Relaxed structures from a DFT study of a free-standing (100) film of 6 cation layers cut from polar orthorhombic (Pca21) Hf0.5Zr0.5O2; polar axis c, Hf and Zr in alternate planes, with 2 HCl taken up on each face per 26 Å² cell

They can include metastable forms, forms that only their symmetry keeps from distorting, and reference structures, such as a clean host or a free molecule. Many lattices were held, and may come from another functional. Learned potentials proposed many of the starting structures, and made any amorphous part.

A film (4 Cl, 4 H, 6 Hf, 24 O and 6 Zr atoms), relaxed in r2SCAN+rVV10:
44
Lattice="5.0387 0 0 0 5.0614 0 0 0 32" pbc="T T F"
Cl 0.316 3.036 6.983
Cl 2.895 0.128 7.486
H 3.108 2.773 7.578
H 0.544 0.919 7.899
O 2.769 2.637 8.478
O 0.412 0.603 8.814
Zr 1.266 3.767 9.206
Hf 3.657 1.218 9.665
O 4.752 2.981 10.177
O 2.343 4.956 10.614
O 2.373 2.417 10.925
O 4.724 0.451 11.342
Zr 3.71 3.705 11.922
Hf 1.352 1.173 12.247
O 0.358 2.961 12.786
O 2.71 4.981 13.284
O 2.713 2.431 13.526
O 0.333 0.445 13.984
Zr 1.341 3.692 14.553
Hf 3.695 1.159 14.877
O 4.689 2.961 15.406
O 2.34 4.965 15.925
O 2.339 2.416 16.148
O 4.717 0.437 16.612
Zr 3.711 3.682 17.181
Hf 1.359 1.143 17.505
O 0.361 2.942 18.035
O 2.716 4.955 18.545
O 2.715 2.405 18.792
O 0.336 0.408 19.233
Zr 1.34 3.672 19.812
Hf 3.702 1.127 20.136
O 4.715 2.909 20.689
O 2.379 4.911 21.144
O 2.361 2.352 21.459
O 4.778 0.396 21.846
Zr 3.675 3.686 22.411
Hf 1.286 1.168 22.824
O 0.447 3.032 23.229
O 2.769 0.052 23.58
H 0.586 3.35 24.143
H 3.055 0.162 24.499
Cl 2.906 2.595 24.602
Cl 0.327 0.425 25.017
